Relaxed point defects in BeCdSn2P4 (I-4)

Each is one defect in a periodic cell, named by the atoms that it adds and removes. Nearby atoms may have rearranged, and its site needn't be the most stable one. Unless it was free, the lattice is the bulk crystal's, which may come from another functional.

One P vacancy (Be6Cd6P23Sn12, charge -3), loosely relaxed in r2SCAN:
47
Lattice="2.8192 -8.4576 -5.6734 2.8192 8.4576 -5.6734 8.4576 -2.8192 5.6734" pbc="T T T"
Cd 5.718 -2.864 -8.46
Sn 8.423 -0.002 -8.471
P 7.404 -4.239 -7.045
P 4.062 -1.544 -6.981
P 9.737 -1.494 -6.962
P 7.219 1.578 -6.953
P 4.032 4.133 -7.009
Sn 5.709 -5.62 -5.757
Be 8.492 -2.817 -5.7
Sn 5.592 0.036 -5.7
Sn 11.254 0.026 -5.404
Sn 5.561 5.546 -5.407
P 4.107 1.635 -4.453
P 7.174 -7.236 -4.387
P 4.132 -4.083 -4.43
P 9.807 -4.044 -4.438
P 7.165 -1.513 -4.392
P 12.982 -1.652 -4.333
P 9.541 1.791 -4.297
P 7.286 3.919 -4.282
P 3.98 7.338 -4.325
Cd 8.552 -5.634 -2.907
Sn 5.621 -2.794 -2.865
Sn 11.301 -2.8 -2.886
Cd 2.852 0.041 -2.924
Cd 2.823 -5.599 -2.819
Cd 8.248 0.22 -2.786
Cd 8.467 5.617 -2.797
Sn 5.96 2.353 -2.735
P 6.908 -4.36 -1.381
P 9.937 -1.205 -1.377
P 1.293 1.327 -1.354
P 9.997 -6.954 -1.286
P 4.26 -1.386 -1.314
P 10.106 4.463 -1.241
Sn 8.413 2.753 -0.231
Sn 8.462 -2.831 -0.068
Be 11.27 -5.653 -0.034
Be 5.63 -5.548 -0.041
Be 11.236 0.034 -0.043
Be 0.081 0.071 -0.028
Be 5.324 -0.379 0.228
P 9.988 -4.389 1.255
P 6.953 -1.266 1.263
P 10.038 1.313 1.278
Sn 8.483 0.085 2.805
Sn 8.414 -5.55 2.858

One P vacancy (Be6Cd6P23Sn12, charge -1), loosely relaxed in r2SCAN:
47
Lattice="2.8192 -8.4576 -5.6734 2.8192 8.4576 -5.6734 8.4576 -2.8192 5.6734" pbc="T T T"
Cd 5.745 -2.901 -8.452
Sn 8.45 0 -8.467
P 7.406 -4.266 -7.019
P 4.073 -1.526 -7.031
P 9.733 -1.524 -6.952
P 4.051 4.11 -6.99
P 7.2 1.545 -6.948
Sn 5.705 -5.621 -5.734
Be 2.838 -2.795 -5.697
Be 8.472 -2.84 -5.652
Sn 5.564 0.015 -5.691
Be 2.846 -8.41 -5.649
Sn 5.596 5.579 -5.613
P 7.176 -7.213 -4.36
P 4.148 -4.065 -4.419
P 9.807 -4.06 -4.435
P 7.158 -1.501 -4.385
P 12.809 -1.516 -4.359
P 4.091 1.621 -4.445
P 9.741 1.63 -4.358
P 7.161 4.054 -4.347
P 4.11 7.214 -4.349
Cd 8.522 -5.589 -2.895
Sn 5.655 -2.802 -2.855
Sn 11.224 -2.775 -2.86
Cd 2.822 0.078 -2.893
Cd 2.85 -5.6 -2.839
Cd 8.257 0.227 -2.805
Sn 5.925 2.401 -2.792
Cd 8.481 5.596 -2.803
P 10.015 -6.907 -1.301
P 6.902 -4.357 -1.334
P 4.302 -1.332 -1.319
P 9.906 -1.185 -1.342
P 1.272 1.312 -1.288
P 10.078 4.4 -1.233
Sn 8.381 2.69 -0.208
Sn 8.449 -8.427 0.02
Be 5.633 -5.581 0.008
Sn 8.453 -2.817 -0.042
Be 11.218 0.03 0.005
Be 5.347 -0.351 0.268
P 10.006 -4.356 1.267
P 6.959 -1.266 1.302
P 10.023 1.309 1.31
Sn 8.503 0.054 2.83
Sn 8.467 -5.554 2.859

One Be vacancy (Be5Cd6P24Sn12, charge -2), relaxed in r2SCAN:
47
Lattice="2.8192 -8.4576 -5.6734 2.8192 8.4576 -5.6734 8.4576 -2.8192 5.6734" pbc="T T T"
Cd 5.686 -2.758 -8.57
Cd 5.6 2.769 -8.572
Sn 8.465 -0.077 -8.536
P 7.21 -4.085 -6.985
P 4.065 -1.517 -6.995
P 9.747 -1.539 -6.956
P 7.21 1.506 -7.011
P 4.093 4.086 -6.986
Sn 5.627 -5.654 -5.737
Be 8.475 -2.818 -5.67
Sn 5.634 0.002 -5.698
Be 8.448 2.798 -5.689
Sn 11.305 -0.025 -5.626
Sn 5.618 5.628 -5.625
P 4.112 7.259 -4.472
P 7.161 -7.193 -4.375
P 4.113 -4.082 -4.397
P 9.749 -4.08 -4.376
P 7.161 -1.563 -4.383
P 12.815 -1.631 -4.444
P 4.103 1.554 -4.381
P 9.741 1.553 -4.406
P 7.194 4.058 -4.378
Sn 11.273 -2.757 -2.855
Cd 8.466 -5.646 -2.84
Sn 5.616 -2.819 -2.838
Cd 2.77 0.046 -2.785
Cd 8.45 0.013 -2.839
Sn 5.641 2.821 -2.839
Sn 11.22 2.813 -2.805
Cd 8.518 5.579 -2.783
P 10.021 -6.926 -1.292
P 6.891 -4.348 -1.299
P 4.366 -1.301 -1.286
P 9.987 -1.29 -1.27
P 6.873 1.278 -1.29
P 1.19 1.281 -1.225
P 10.11 4.366 -1.215
Sn 8.475 2.849 -0.06
Be 11.27 -5.625 0.005
Sn 8.438 -2.823 0.036
Be 5.624 -0.008 0.021
Be 11.272 0.016 0.002
P 9.972 -4.386 1.326
P 6.93 -1.243 1.329
P 9.984 1.291 1.276
Sn 8.521 0.01 2.859

One Be vacancy (Be5Cd6P24Sn12, charge -1, atomic moments summing to 0.5 μB), loosely relaxed in r2SCAN:
47
Lattice="2.8192 -8.4576 -5.6734 2.8192 8.4576 -5.6734 8.4576 -2.8192 5.6734" pbc="T T T"
Cd 5.663 -2.786 -8.553
Sn 8.462 -0.065 -8.547
P 7.214 -4.082 -6.987
P 4.066 -1.525 -6.99
P 9.743 -1.545 -6.968
P 7.217 1.504 -6.995
P 4.071 4.095 -6.986
Sn 5.634 -5.653 -5.736
Be 8.472 -2.815 -5.674
Sn 5.629 0 -5.691
Sn 5.636 5.622 -5.647
P 4.099 7.221 -4.452
P 7.163 -7.193 -4.379
P 4.123 -4.073 -4.4
P 9.748 -4.084 -4.392
P 7.163 -1.559 -4.389
P 12.805 -1.554 -4.387
P 9.733 1.547 -4.404
P 4.1 1.558 -4.379
P 7.204 4.054 -4.37
Cd 2.832 -5.645 -2.866
Sn 11.262 -2.789 -2.853
Cd 8.461 -5.64 -2.846
Sn 5.628 -2.814 -2.841
Cd 2.769 0.042 -2.787
Cd 8.443 0.006 -2.84
Sn 5.639 2.818 -2.839
Sn 11.213 2.828 -2.828
Cd 8.525 5.576 -2.783
P 10.029 -6.922 -1.305
P 6.895 -4.347 -1.301
P 4.369 -1.298 -1.287
P 9.994 -1.287 -1.283
P 6.867 1.27 -1.295
P 1.177 1.277 -1.202
P 10.124 4.361 -1.177
Sn 8.461 2.83 -0.061
Sn 8.473 -8.46 0.002
Be 5.635 -5.654 -0.023
Be 11.267 -5.627 0.003
Sn 8.441 -2.821 0.022
Be 5.624 -0.012 0.027
Be 11.273 0.005 -0.001
P 9.972 -4.378 1.323
P 6.935 -1.257 1.329
P 9.982 1.282 1.27
Sn 8.52 -0.002 2.852

One Cd vacancy (Be6Cd5P24Sn12, charge -2), relaxed in r2SCAN:
47
Lattice="2.8192 -8.4576 -5.6734 2.8192 8.4576 -5.6734 8.4576 -2.8192 5.6734" pbc="T T T"
Cd 5.653 -2.79 -8.507
Sn 8.422 0.062 -8.469
P 7.077 1.652 -7.095
P 4.194 3.986 -7.089
P 7.196 -4.113 -6.954
P 9.721 -1.509 -6.967
P 4.087 -1.524 -6.947
Be 8.467 -2.808 -5.669
Sn 5.692 0.049 -5.731
Be 8.414 2.774 -5.705
Be 2.871 2.86 -5.707
Sn 5.581 5.585 -5.721
Sn 5.576 -5.599 -5.622
Be 2.854 -2.858 -5.633
Be 14.064 -2.765 -5.621
Sn 11.338 -0.045 -5.619
P 7.152 -7.19 -4.386
P 9.782 -4.051 -4.37
P 7.141 -1.578 -4.38
P 4.114 1.555 -4.388
P 9.752 1.553 -4.401
P 7.164 4.075 -4.383
P 4.127 7.217 -4.389
P 3.964 -4.223 -4.267
P 12.956 -1.411 -4.251
Sn 5.556 -2.875 -2.888
Sn 11.373 -2.768 -2.863
Cd 8.468 -0.024 -2.855
Cd 8.463 -5.628 -2.848
Cd 2.822 -0.011 -2.844
Sn 5.632 2.819 -2.833
Sn 11.305 2.751 -2.799
P 10.022 -6.926 -1.303
P 6.876 -4.35 -1.312
P 4.372 -1.317 -1.296
P 10.041 -1.298 -1.299
P 1.262 1.285 -1.3
P 6.905 1.281 -1.3
P 10.035 4.352 -1.293
Sn 8.463 -2.838 -0.023
Be 5.623 -0.002 -0.001
Sn 8.464 2.831 -0.001
P 9.977 -4.403 1.296
P 6.939 -1.258 1.281
P 10.009 1.268 1.285
Cd 5.634 -2.819 2.834
Sn 8.47 0.005 2.834

One Cd vacancy (Be6Cd5P24Sn12, charge -1, atomic moments summing to 0.5 μB), relaxed in r2SCAN:
47
Lattice="2.8192 -8.4576 -5.6734 2.8192 8.4576 -5.6734 8.4576 -2.8192 5.6734" pbc="T T T"
Cd 5.652 -2.8 -8.507
P 7.193 -4.107 -6.953
P 4.081 -1.533 -6.962
P 9.706 -1.492 -6.968
P 7.097 1.629 -7.03
P 4.14 4.039 -7.012
Be 8.461 -2.803 -5.675
Sn 5.654 0.018 -5.708
Be 2.846 2.807 -5.686
Be 8.429 2.813 -5.696
Sn 5.577 -5.597 -5.631
Be 2.865 -2.876 -5.643
Sn 11.344 -0.039 -5.639
P 7.158 -7.181 -4.395
P 9.778 -4.046 -4.381
P 7.145 -1.574 -4.382
P 4.115 1.549 -4.37
P 9.74 1.532 -4.415
P 7.175 4.079 -4.36
P 4.11 7.206 -4.4
P 3.962 -4.233 -4.262
P 12.948 -1.403 -4.244
Cd 8.47 -5.626 -2.852
Sn 5.561 -2.881 -2.896
Sn 11.361 -2.772 -2.868
Sn 5.598 -8.392 -2.84
Cd 2.818 -0.016 -2.838
Cd 8.46 -0.026 -2.848
Sn 5.631 2.821 -2.82
P 10.029 -6.926 -1.312
P 6.882 -4.35 -1.319
P 4.393 -1.307 -1.312
P 10.032 -1.305 -1.304
P 1.266 1.285 -1.303
P 6.903 1.277 -1.3
P 10.054 4.332 -1.284
Be 11.252 -11.215 0.039
Sn 2.825 -2.838 -0.026
Sn 8.456 -2.838 -0.029
Be 5.628 -0.004 0.003
Sn 8.453 2.823 -0.004
P 9.996 -4.393 1.275
P 6.943 -1.262 1.285
P 10.009 1.27 1.28
Sn 8.484 -5.687 2.801
Cd 5.644 -2.808 2.848
Sn 8.473 -0.001 2.831

One Sn vacancy (Be6Cd6P24Sn11, charge -4), loosely relaxed in r2SCAN:
47
Lattice="2.8192 -8.4576 -5.6734 2.8192 8.4576 -5.6734 8.4576 -2.8192 5.6734" pbc="T T T"
Be 5.64 -0.002 -11.305
Cd 5.555 -2.731 -8.401
Sn 8.414 0.107 -8.403
Cd 5.745 2.734 -8.388
P 7.215 -4.103 -6.976
P 9.702 -1.552 -6.969
P 4.083 4.119 -6.956
P 4.108 -1.473 -6.797
P 7.174 1.447 -6.791
Sn 5.641 -5.626 -5.684
Be 8.425 -2.813 -5.605
Sn 11.264 -0.057 -5.638
Be 2.811 2.826 -5.609
P 7.062 -1.53 -4.562
P 4.177 1.54 -4.582
P 7.167 -7.229 -4.405
P 4.081 -4.117 -4.365
P 9.743 -4.06 -4.383
P 9.752 1.561 -4.37
P 7.169 4.082 -4.375
P 12.806 -1.591 -4.307
P 4.138 7.215 -4.337
Sn 5.741 -2.795 -2.951
Cd 8.368 -0.12 -2.963
Cd 2.927 0.097 -2.968
Cd 8.45 -5.646 -2.853
Sn 5.5 2.779 -2.948
Sn 11.323 -2.932 -2.719
P 4.41 -1.299 -1.363
P 6.88 1.299 -1.385
P 9.996 -6.972 -1.287
P 6.892 -4.354 -1.292
P 10.02 -1.246 -1.329
P 1.275 1.254 -1.311
P 10.018 4.344 -1.289
Be 11.289 -5.654 -0.054
Be 5.651 0.01 -0.056
Be 5.632 -5.647 -0.045
Sn 2.845 -2.791 -0.008
Sn 8.487 -2.813 -0.048
Sn 8.403 2.809 -0.01
P 10.003 -4.382 1.286
P 6.947 -1.248 1.27
P 9.989 1.301 1.296
Sn 8.478 -5.637 2.835
Cd 5.638 -2.807 2.828
Sn 8.48 0.001 2.835

One Sn vacancy (Be6Cd6P24Sn11, charge -3, atomic moments summing to 0.5 μB), relaxed in r2SCAN:
47
Lattice="2.8192 -8.4576 -5.6734 2.8192 8.4576 -5.6734 8.4576 -2.8192 5.6734" pbc="T T T"
Be 5.64 0.001 -11.315
Cd 5.567 -2.695 -8.4
Sn 8.399 0.106 -8.402
Cd 5.755 2.731 -8.411
P 7.2 -4.101 -6.996
P 9.705 -1.545 -6.979
P 4.096 4.125 -6.988
P 4.104 -1.436 -6.786
P 7.152 1.444 -6.783
Sn 5.645 -5.626 -5.677
Sn 11.268 -0.051 -5.651
Be 8.449 -2.834 -5.644
P 7.134 -1.577 -4.504
P 4.089 1.551 -4.512
P 7.158 -7.225 -4.394
P 4.087 -4.104 -4.375
P 9.74 -4.075 -4.39
P 9.746 1.557 -4.386
P 7.17 4.082 -4.386
P 12.807 -1.584 -4.323
P 4.132 7.224 -4.347
Sn 5.734 -2.82 -2.927
Cd 8.38 -0.075 -2.94
Cd 2.892 0.031 -2.916
Sn 5.544 2.789 -2.933
Cd 8.453 -5.654 -2.85
Sn 11.318 -2.922 -2.752
P 6.885 1.299 -1.361
P 10.01 -6.964 -1.291
P 6.896 -4.366 -1.286
P 4.418 -1.312 -1.348
P 10.007 -1.27 -1.335
P 1.28 1.263 -1.31
P 10.02 4.35 -1.296
Be 5.627 -5.654 -0.054
Be 11.288 -5.641 -0.055
Sn 2.834 -2.792 -0.002
Sn 8.474 -2.82 -0.036
Be 5.641 0.011 -0.039
Be 11.266 0.028 -0.02
Sn 8.43 2.813 -0.009
P 9.991 -4.391 1.283
P 6.946 -1.245 1.27
P 10.02 1.3 1.312
Sn 8.459 -5.639 2.825
Cd 5.634 -2.805 2.823
Sn 8.482 0 2.832

One interstitial P atom (Be6Cd6P25Sn12, charge +1), loosely relaxed in r2SCAN:
49
Lattice="2.8192 -8.4576 -5.6734 2.8192 8.4576 -5.6734 8.4576 -2.8192 5.6734" pbc="T T T"
Cd 5.669 -2.685 -8.536
P 7.197 -3.986 -6.991
P 4.065 -1.48 -6.981
P 9.739 -1.502 -7.003
P 7.199 1.525 -7
P 3.987 4.007 -6.994
Sn 5.502 -5.466 -5.81
Be 2.856 -8.399 -5.702
Be 8.459 -2.734 -5.682
Sn 5.631 0.019 -5.672
Sn 11.255 0.014 -5.66
Be 8.449 2.779 -5.686
Sn 5.553 5.506 -5.734
P 3.979 -4.048 -4.459
P 4.176 7.243 -4.468
P 9.79 -3.955 -4.377
P 7.149 -1.552 -4.361
P 12.817 -1.534 -4.405
P 4.119 1.586 -4.375
P 7.184 4.101 -4.446
P 9.679 1.529 -4.34
P 7.024 -6.671 -4.186
Sn 5.673 -3.031 -2.967
Sn 5.67 -8.435 -2.874
Cd 2.817 -5.636 -2.852
Sn 5.614 2.971 -2.9
Sn 11.299 -2.719 -2.809
Cd 2.887 -0.008 -2.845
Cd 8.386 -0.04 -2.753
Sn 11.261 2.787 -2.845
Cd 8.438 5.584 -2.815
Cd 8.682 -5.463 -2.708
P 4.291 -1.647 -1.49
P 1.279 1.286 -1.369
P 10.046 -6.951 -1.268
P 6.912 -4.401 -1.27
P 6.959 1.593 -1.27
P 10.098 4.403 -1.316
P 9.978 -1.285 -1.236
P 4.992 1.079 -0.412
Be 5.632 -0.834 -0.104
Be 11.249 -5.575 -0.022
Sn 8.493 -2.916 0.025
Be 11.227 -0.011 0.041
Sn 8.585 2.982 0.094
P 10.009 -4.421 1.32
P 7.009 -1.403 1.33
P 10.013 1.309 1.336
Sn 8.455 0.027 2.815

One interstitial P atom (Be6Cd6P25Sn12, charge +3), loosely relaxed in r2SCAN:
49
Lattice="2.8192 -8.4576 -5.6734 2.8192 8.4576 -5.6734 8.4576 -2.8192 5.6734" pbc="T T T"
Be 5.631 0.005 -11.328
Cd 5.633 -2.75 -8.573
Cd 5.601 2.802 -8.496
Sn 8.43 -0.023 -8.431
P 4.095 -1.577 -6.967
P 9.755 -1.53 -6.964
P 7.197 1.555 -6.97
P 4.07 4.108 -6.966
P 7.217 -4.196 -6.906
Sn 5.364 -5.629 -5.673
Be 8.46 -2.712 -5.665
Sn 5.658 -0.013 -5.694
Be 2.855 2.804 -5.693
P 8.478 -5.63 -5.612
Sn 11.26 0.01 -5.635
P 7.159 -7.111 -4.479
P 9.765 -4.157 -4.468
P 7.145 -1.558 -4.366
P 12.776 -1.585 -4.376
P 4.08 1.505 -4.44
P 9.737 1.596 -4.375
P 7.2 4.123 -4.418
P 4.165 7.233 -4.405
P 4.001 -4.021 -4.336
Sn 5.632 2.82 -3.037
Cd 2.808 -0.006 -2.851
Cd 8.534 -0.045 -2.905
Sn 5.616 -2.823 -2.844
Cd 8.464 5.635 -2.832
Sn 11.322 -2.786 -2.749
Cd 8.462 -5.629 -2.636
P 10.039 -6.956 -1.26
P 6.853 -4.323 -1.281
P 4.365 -1.284 -1.334
P 9.979 -1.288 -1.273
P 1.188 1.234 -1.348
P 10.099 4.394 -1.342
P 6.893 1.391 -1.243
Be 5.635 -5.633 0.001
Be 11.241 -5.61 0.01
Sn 2.827 -2.817 -0.044
Sn 8.419 -2.823 0.023
Be 5.615 -0.086 -0.023
Sn 8.742 2.805 0.01
P 9.979 -4.357 1.273
P 6.894 -1.255 1.285
P 10.084 1.162 1.358
Sn 8.499 -5.642 2.816
Sn 8.409 -0.011 2.824

One interstitial P atom (Be6Cd6P25Sn12, charge -1), loosely relaxed in r2SCAN:
49
Lattice="2.8192 -8.4576 -5.6734 2.8192 8.4576 -5.6734 8.4576 -2.8192 5.6734" pbc="T T T"
Be 5.644 -0.001 -11.222
Cd 5.597 2.882 -8.451
Cd 5.705 -2.839 -8.371
Sn 8.318 -0.045 -8.427
P 7.3 -4.207 -6.962
P 4.032 -1.558 -6.949
P 9.709 -1.529 -6.945
P 7.128 1.532 -6.913
P 3.989 4.092 -6.913
Be 8.556 -2.902 -5.699
Sn 5.581 -0.032 -5.678
Sn 11.279 0.001 -5.659
Be 8.398 2.839 -5.653
Sn 5.712 -5.643 -5.565
Be 2.829 -2.82 -5.585
P 3.9 1.535 -4.574
P 7.171 -1.681 -4.544
P 7.103 4.136 -4.476
P 9.76 1.62 -4.41
P 4.141 -4.038 -4.291
P 9.808 -4.028 -4.259
P 12.796 -1.535 -4.311
P 4.072 7.134 -4.341
P 7.118 -7.234 -4.142
Sn 5.436 2.872 -3.188
Cd 8.569 -0.151 -3.11
Sn 5.691 -2.699 -2.802
Cd 2.807 0.076 -2.782
Sn 11.263 2.806 -2.774
Cd 8.362 5.502 -2.756
Cd 8.467 -5.579 -2.735
Sn 11.263 -2.75 -2.731
P 6.493 0.871 -2.13
P 4.926 -0.646 -1.538
P 9.876 -1.25 -1.291
P 10.044 -6.916 -1.23
P 6.85 -4.298 -1.236
P 10.047 4.375 -1.22
P 1.29 1.281 -1.145
P 6.512 1.873 -0.259
Sn 2.89 -2.66 -0.249
Be 11.131 0 -0.075
Sn 8.444 -2.842 0.081
Sn 8.67 2.871 0.266
Be 5.756 0.005 0.455
P 10.01 -4.383 1.386
P 6.981 -1.383 1.518
P 10.106 1.171 1.453
Sn 8.508 -0.023 2.961

One interstitial P atom (Be6Cd6P25Sn12, charge -3), loosely relaxed in r2SCAN:
49
Lattice="2.8192 -8.4576 -5.6734 2.8192 8.4576 -5.6734 8.4576 -2.8192 5.6734" pbc="T T T"
Cd 5.596 -2.829 -8.667
Cd 5.654 2.689 -8.553
Sn 8.338 -0.401 -8.225
P 7.11 -4.081 -7.069
P 4.201 -1.534 -6.965
P 4.114 4.043 -6.997
P 7.253 1.467 -6.931
P 9.471 -2.046 -6.795
Sn 5.363 -5.6 -5.904
Sn 5.687 -0.012 -5.628
Be 8.257 -3.133 -5.513
Be 3.084 -2.707 -5.526
P 7.396 -6.637 -5.015
P 9.864 1.475 -4.473
P 4.132 7.209 -4.481
P 12.786 -1.622 -4.432
P 4.097 1.536 -4.376
P 7.194 4.024 -4.445
P 9.697 -4.292 -4.28
P 4.153 -4.079 -4.262
P 7.172 -1.65 -4.321
P 7.613 -7.64 -3.108
Sn 11.308 -2.881 -2.875
Cd 8.659 -0.101 -2.941
Sn 5.622 2.833 -2.869
Cd 2.808 -0.041 -2.829
Cd 8.377 5.597 -2.823
Sn 5.736 -2.926 -2.739
Cd 8.851 -5.495 -2.238
P 6.988 1.209 -1.53
P 1.07 1.149 -1.421
P 10.01 4.273 -1.365
P 10.07 -1.396 -1.295
P 4.401 -1.322 -1.34
P 6.993 -4.296 -1.1
P 10.487 -6.911 -1.025
Sn 8.479 -8.558 -0.337
Be 5.555 0.18 -0.273
Be 11.295 -0.063 -0.065
Sn 8.403 2.734 -0.075
Be 5.729 -5.706 0.009
Sn 2.849 -2.856 -0.047
Be 11.183 5.585 -0.046
Sn 8.426 -2.627 0.343
P 9.951 1.167 1.205
P 10.058 -4.416 1.275
P 6.202 -0.647 1.69
Sn 8.52 -5.72 2.759
Sn 8.359 0.042 2.817

One interstitial P atom (Be6Cd6P25Sn12, charge +2, atomic moments summing to 0.6 μB), loosely relaxed in r2SCAN:
49
Lattice="2.8192 -8.4576 -5.6734 2.8192 8.4576 -5.6734 8.4576 -2.8192 5.6734" pbc="T T T"
Cd 5.647 -2.688 -8.525
Cd 5.631 2.809 -8.518
P 7.191 -3.985 -6.989
P 4.052 -1.476 -6.977
P 9.746 -1.505 -6.999
P 7.203 1.527 -7.007
P 4 4.015 -6.994
Sn 5.489 -5.442 -5.78
Be 2.841 -8.4 -5.698
Be 8.464 -2.745 -5.69
Sn 5.627 0.022 -5.688
Sn 11.258 0.018 -5.659
Be 8.439 2.773 -5.692
Sn 5.534 5.512 -5.697
P 4.15 7.244 -4.456
P 3.976 -4.025 -4.412
P 9.782 -3.965 -4.38
P 7.164 -1.535 -4.386
P 12.814 -1.531 -4.403
P 9.69 1.545 -4.351
P 4.109 1.58 -4.391
P 7.19 4.098 -4.443
P 7.044 -6.754 -4.232
Sn 5.699 -2.977 -2.969
Sn 5.649 -8.466 -2.859
Sn 5.586 2.974 -2.92
Sn 11.291 -2.72 -2.816
Cd 2.876 -0.002 -2.849
Cd 8.405 -0.028 -2.789
Sn 11.262 2.787 -2.841
Cd 8.436 5.576 -2.805
Cd 8.661 -5.495 -2.742
P 4.313 -1.606 -1.414
P 10.044 -6.944 -1.269
P 6.894 -4.406 -1.285
P 1.283 1.294 -1.34
P 6.951 1.573 -1.28
P 10.089 4.389 -1.309
P 9.971 -1.276 -1.246
P 4.965 1.09 -0.511
Be 5.71 -0.817 -0.087
Be 11.252 -5.576 -0.018
Sn 8.51 -2.924 0.012
Be 11.229 -0.005 0.029
Sn 8.584 2.97 0.114
P 10.014 -4.422 1.331
P 10.024 1.304 1.333
P 7.035 -1.417 1.363
Sn 8.476 0.034 2.823

One interstitial P atom (Be6Cd6P25Sn12, charge -2, atomic moments summing to 0.5 μB), loosely relaxed in r2SCAN:
49
Lattice="2.8192 -8.4576 -5.6734 2.8192 8.4576 -5.6734 8.4576 -2.8192 5.6734" pbc="T T T"
Cd 5.596 -2.855 -8.652
Cd 5.657 2.711 -8.536
Sn 8.318 -0.383 -8.246
P 7.114 -4.117 -7.064
P 4.172 -1.562 -6.979
P 4.109 4.045 -6.992
P 7.22 1.449 -6.931
P 9.549 -1.941 -6.775
Sn 5.418 -5.609 -5.826
Be 8.516 2.748 -5.671
Sn 5.658 -0.045 -5.629
Be 8.304 -3.097 -5.542
Be 3.028 -2.75 -5.544
P 7.483 -6.6 -4.976
P 9.837 1.484 -4.459
P 4.119 7.188 -4.473
P 12.811 -1.606 -4.431
P 4.093 1.524 -4.389
P 7.18 4.022 -4.435
P 9.73 -4.252 -4.295
P 4.141 -4.075 -4.274
P 7.169 -1.659 -4.337
P 7.609 -7.698 -3.127
Sn 11.323 -2.87 -2.872
Cd 8.644 -0.124 -2.938
Sn 5.622 2.804 -2.876
Cd 2.806 -0.045 -2.843
Cd 8.381 5.569 -2.813
Sn 5.716 -2.901 -2.744
Cd 8.794 -5.451 -2.297
P 7.015 1.218 -1.523
P 1.125 1.192 -1.405
P 10.03 4.278 -1.36
P 10.068 -1.401 -1.298
P 4.392 -1.305 -1.333
P 10.384 -6.917 -1.081
P 6.952 -4.301 -1.116
Be 5.583 0.183 -0.271
Sn 8.478 -8.534 -0.227
Be 11.288 -0.068 -0.065
Sn 8.428 2.743 -0.067
Be 11.218 5.605 -0.052
Sn 2.85 -2.855 -0.049
Sn 8.415 -2.644 0.321
P 9.949 1.158 1.213
P 10.049 -4.42 1.268
P 6.216 -0.697 1.67
Sn 8.526 -5.712 2.767
Sn 8.357 0.017 2.803

One interstitial Cd atom (Be6Cd7P24Sn12, charge +2), relaxed in r2SCAN:
49
Lattice="2.8192 -8.4576 -5.6734 2.8192 8.4576 -5.6734 8.4576 -2.8192 5.6734" pbc="T T T"
Cd 5.571 -2.735 -8.58
Cd 5.634 2.824 -8.486
Sn 8.372 -0.065 -8.389
P 7.132 -4.124 -7.028
P 9.743 -1.559 -6.955
P 4.076 4.118 -6.966
P 4.103 -1.55 -6.92
P 7.178 1.541 -6.93
Sn 5.401 -5.672 -5.709
Be 8.497 -2.787 -5.655
Be 14.087 -2.811 -5.658
Be 2.847 2.827 -5.672
Be 8.46 2.821 -5.665
Sn 5.658 -0.019 -5.641
Sn 11.273 -0.012 -5.647
Cd 8.465 -5.646 -5.474
P 6.973 -7.302 -4.388
P 4.042 -4.05 -4.37
P 7.179 -1.592 -4.369
P 12.823 -1.556 -4.362
P 4.095 1.534 -4.411
P 9.759 1.583 -4.389
P 7.199 4.122 -4.419
P 4.122 7.215 -4.396
P 9.938 -3.993 -4.343
Sn 5.647 2.833 -2.98
Sn 5.621 -2.827 -2.857
Cd 8.564 -0.073 -2.921
Cd 2.8 0.003 -2.871
Cd 8.447 -5.644 -2.669
Sn 11.378 -2.742 -2.702
P 4.356 -1.285 -1.357
P 1.167 1.235 -1.376
P 6.969 1.3 -1.377
P 10.092 4.407 -1.362
P 10.032 -6.963 -1.277
P 6.856 -4.326 -1.288
P 10.016 -1.264 -1.25
Be 11.244 -5.623 0.003
Sn 2.823 -2.804 -0.028
Sn 8.432 -2.811 0
Be 5.586 -0.054 -0.045
Sn 8.679 2.847 -0.033
P 6.887 -1.236 1.249
P 9.978 -4.363 1.261
P 10.032 1.217 1.316
Sn 8.497 -5.636 2.812
Cd 5.646 -2.799 2.814
Sn 8.407 -0.002 2.794

One interstitial Cd atom (Be6Cd7P24Sn12, charge +1, atomic moments summing to 0.5 μB), relaxed in r2SCAN:
49
Lattice="2.8192 -8.4576 -5.6734 2.8192 8.4576 -5.6734 8.4576 -2.8192 5.6734" pbc="T T T"
Be 5.633 0.005 -11.308
Cd 5.57 -2.773 -8.558
Sn 8.369 -0.065 -8.402
P 7.198 -4.079 -7.028
P 9.746 -1.545 -6.95
P 4.055 4.11 -6.967
P 4.099 -1.553 -6.93
P 7.181 1.544 -6.936
Sn 5.416 -5.668 -5.729
Be 2.829 2.82 -5.674
Be 8.514 -2.764 -5.647
Sn 5.651 -0.017 -5.637
Sn 11.291 0.002 -5.65
Cd 8.488 -5.649 -5.49
P 7.014 -7.315 -4.363
P 4.042 -4.03 -4.363
P 7.191 -1.585 -4.371
P 12.835 -1.547 -4.352
P 4.069 1.547 -4.422
P 9.764 1.597 -4.392
P 7.196 4.108 -4.417
P 4.104 7.196 -4.38
P 9.894 -3.959 -4.322
Sn 5.628 2.827 -2.983
Sn 5.628 -2.822 -2.857
Cd 2.795 0.007 -2.871
Cd 8.555 -0.045 -2.917
Cd 2.822 -5.616 -2.811
Cd 8.459 -5.638 -2.675
Sn 11.371 -2.743 -2.712
P 4.343 -1.292 -1.354
P 1.145 1.195 -1.365
P 6.881 1.236 -1.408
P 10.125 4.449 -1.368
P 10.055 -6.954 -1.284
P 6.855 -4.332 -1.291
P 10.013 -1.251 -1.265
Be 5.64 -5.635 0.001
Be 11.259 -5.621 0.002
Sn 2.809 -2.818 -0.027
Sn 8.435 -2.806 -0.005
Be 5.561 -0.067 -0.046
Sn 8.688 2.832 -0.043
P 6.873 -1.237 1.244
P 9.991 -4.371 1.252
P 10.056 1.172 1.347
Sn 8.499 -5.619 2.816
Cd 5.641 -2.804 2.816
Sn 8.412 -0.027 2.8
